Relaxed structures: P21/c Ba3As14(010) on Cmc21 BaMgF4(010)

1 cell of Ba3As14(010) on 3 of BaMgF4(010), with [100] along [10-1]; the film is strained by +3.0% and −0.4% in the plane and −0.5% along its normal. The learned potential PET-MAD placed the film on the substrate, for up to three pairs of terminations. DFT then relaxed up to 6 Å on each side of the interface, with the rest of the substrate held and the rest of the film rigid, and the same atoms of each slab alone.

The interface (56 As, 30 Ba, 72 F and 18 Mg atoms), relaxed in r2SCAN+rVV10:
176
Lattice="4.1085 5.7646 0 -8.217 5.7646 0 0 0 64" pbc="T T F"
F -2.054 4.315 7.337
F 2.054 4.315 7.337
F -2.054 10.079 7.337
F -6.163 7.196 7.713
F -2.054 7.196 7.713
F 2.054 7.196 7.713
Ba -4.111 2.891 8.201
Ba -0.003 2.891 8.201
Ba -4.111 8.656 8.201
Mg -6.162 5.606 8.778
Mg -2.054 5.606 8.778
Mg 2.055 5.606 8.778
F -4.109 5.572 8.949
F 0 5.572 8.949
F -4.109 11.337 8.949
F -2.055 3.886 9.859
F 2.054 3.886 9.859
F -2.055 9.651 9.859
F -6.163 6.726 10.41
F -2.054 6.726 10.41
F 2.054 6.726 10.41
F 0.001 2.664 11.239
F -4.108 8.429 11.239
F 0.001 8.429 11.239
Mg -2.053 2.69 11.382
Mg -6.161 8.455 11.382
Mg -2.053 8.455 11.382
Ba -4.109 5.752 12.21
Ba 0 5.752 12.21
Ba -4.109 11.516 12.21
F -2.054 4.199 12.568
F 2.054 4.199 12.568
F -2.054 9.963 12.568
F -2.054 1.515 12.936
F -6.163 7.279 12.936
F -2.054 7.279 12.936
F -4.108 4.397 14.458
F 0 4.397 14.458
F -4.109 10.162 14.458
F 0 1.317 14.826
F -4.108 7.081 14.826
F 0 7.081 14.826
Ba -2.054 2.869 15.185
Ba -6.163 8.634 15.185
Ba -2.054 8.634 15.185
Mg -4.109 5.569 16.011
Mg 0 5.569 16.011
Mg -4.109 11.334 16.011
F -6.163 5.54 16.135
F -2.054 5.54 16.135
F 2.054 5.54 16.135
F -4.109 3.819 16.941
F 0 3.819 16.941
F -4.109 9.584 16.941
F 0 0.937 17.576
F -4.108 6.702 17.576
F 0 6.702 17.576
F -2.054 2.657 18.382
F -6.163 8.422 18.382
F -2.054 8.422 18.382
Mg 0 2.687 18.506
Mg -4.108 8.452 18.506
Mg 0 8.452 18.506
Ba -6.163 5.752 19.332
Ba -2.054 5.752 19.332
Ba 2.054 5.752 19.332
F -4.108 4.199 19.691
F 0 4.199 19.691
F -4.108 9.963 19.691
F 0 1.515 20.059
F -4.108 7.279 20.059
F 0 7.279 20.059
F -6.163 4.397 21.581
F -2.054 4.397 21.581
F 2.054 4.397 21.581
F -6.163 7.081 21.949
F -2.054 7.081 21.949
F 2.054 7.081 21.949
Ba 0.018 2.863 22.322
Ba -4.108 8.622 22.35
Ba -0.015 8.627 22.322
Mg -6.179 5.565 23.141
Mg -2.056 5.577 23.117
Mg 2.077 5.587 23.153
F -4.106 5.542 23.276
F 0.019 5.57 23.28
F -4.119 11.3 23.264
F -2.005 9.532 24
F 1.99 3.863 24.117
F -2.019 3.97 24.288
F -6.212 6.804 24.628
F -2.014 6.812 24.573
F 2.079 6.783 24.746
F -4.113 8.446 25.469
F 0.049 8.454 25.568
F -0.02 2.719 25.672
Mg -6.143 8.502 25.732
Mg -2.062 8.462 25.678
Mg -2.048 2.725 25.844
Ba -0.025 5.734 26.217
Ba -4.101 5.736 26.257
Ba 0.014 0.034 26.497
F -6.213 4.385 26.505
F 2.024 4.335 26.815
F -2.083 7.065 27.036
F -1.956 4.186 27.149
F -6.081 7.234 27.151
F -2.068 1.499 27.409
As -0.793 8.894 28.937
As -4.755 5.438 29.58
As -7.159 5.928 29.794
Ba -1.916 2.846 29.861
As -2.09 8.006 30.682
As -3.585 9.903 31.256
As -3.92 5.165 31.822
As 1.067 6.215 32.308
Ba -6.082 7.732 32.428
As -1.545 9.488 32.626
As -0.231 4.357 33.102
As 3.254 6.075 33.44
As -2.632 1.884 34.318
Ba -2.275 6.735 34.496
As -5.022 9.92 34.869
As 0.79 4.119 35.333
As -5.581 6.395 35.348
As -5.375 4.125 36.162
As 0.587 6.382 36.161
As -2.967 4.15 36.632
Ba -0.222 1.023 37.012
As -4.64 7.616 37.202
As -2.896 6.047 38.099
As -2.342 10.154 38.346
As 1.011 3.785 39.106
As -5.102 6.2 39.207
Ba -0.003 7.88 39.156
As 2.345 5.606 39.964
As -1.207 3.935 40.205
As 0.535 2.381 41.122
Ba -3.89 8.97 41.306
As -1.147 5.833 41.666
As -4.693 3.606 42.142
As 1.257 5.879 42.136
As 1.465 3.619 42.972
As -4.909 5.873 42.973
As -7.312 5.833 43.445
Ba -1.83 3.214 43.803
As -1.521 8.142 43.995
As -3.265 9.698 44.906
As -3.821 5.604 45.147
As 1.052 6.205 45.906
As -5.157 3.784 46.008
Ba -6.165 7.887 45.955
As -0.297 4.393 46.766
As 3.265 6.047 47.005
As -2.588 1.847 47.917
Ba -2.279 6.786 48.111
As -5.022 9.92 48.478
As 0.79 4.119 48.942
As -5.581 6.395 48.957
As -5.375 4.125 49.772
As 0.587 6.382 49.77
As -2.967 4.15 50.241
Ba -0.222 1.023 50.621
As -4.663 7.619 50.822
As -2.877 6.053 51.691
As -2.345 10.116 51.955
Ba 0.059 7.894 52.675
As 0.742 3.743 52.772
As -5.109 6.125 52.789
As 2.177 5.553 53.416
As -1.351 4.061 54.083
Ba -4.358 8.817 54.467
As 0.359 2.519 54.985
As -1.097 6.112 55.252
As 1.297 5.985 55.677
As 1.54 3.758 56.612

The strained slab of P21/c Ba3As14(010) alone (56 As and 12 Ba atoms), relaxed in r2SCAN+rVV10:
68
Lattice="4.1085 5.7646 0 -8.217 5.7646 0 0 0 43.2" pbc="T T F"
As -4.608 3.83 7.525
As -4.799 6.048 8.469
As -7.193 6.159 8.842
As -1.659 8.341 9.166
Ba -2.285 3.116 9.65
As -3.341 9.903 10.062
As -3.917 5.624 10.741
As -5.368 3.818 11.398
As 1.089 6.18 11.376
Ba -6.063 7.957 11.414
As -0.27 4.421 12.224
As 3.315 6.076 12.432
As -2.551 1.893 13.345
Ba -2.264 6.9 13.519
As -4.971 9.971 13.91
As 0.841 4.17 14.374
As -5.53 6.446 14.389
As -5.324 4.176 15.203
As 0.638 6.433 15.202
As -2.916 4.201 15.673
Ba -0.171 1.074 16.053
As -4.589 7.667 16.242
As -2.845 6.098 17.14
As -2.291 10.205 17.387
As 1.062 3.836 18.147
As -5.051 6.251 18.248
Ba 0.048 7.931 18.197
As 2.396 5.657 19.005
As -1.156 3.986 19.246
As 0.586 2.432 20.163
Ba -3.839 9.021 20.346
As -1.097 5.885 20.707
As -4.642 3.657 21.183
As 1.308 5.93 21.176
As 1.516 3.67 22.012
As -4.858 5.924 22.014
As -7.261 5.885 22.486
Ba -1.779 3.265 22.844
As -1.47 8.193 23.036
As -3.214 9.749 23.947
As -3.77 5.655 24.188
As 1.103 6.256 24.947
As -5.106 3.836 25.048
Ba -6.114 7.938 24.995
As -0.246 4.444 25.807
As 3.316 6.098 26.046
As -2.537 1.898 26.958
Ba -2.228 6.837 27.152
As -4.971 9.971 27.519
As 0.841 4.17 27.983
As -5.53 6.446 27.998
As -5.324 4.176 28.812
As 0.638 6.433 28.811
As -2.916 4.201 29.282
Ba -0.171 1.074 29.662
As -4.612 7.67 29.863
As -2.826 6.105 30.731
As -2.294 10.167 30.995
Ba 0.11 7.945 31.716
As 0.793 3.794 31.813
As -5.058 6.176 31.83
As 2.228 5.604 32.456
As -1.3 4.112 33.123
Ba -4.307 8.868 33.507
As 0.41 2.571 34.026
As -1.046 6.163 34.293
As 1.347 6.036 34.718
As 1.591 3.809 35.653
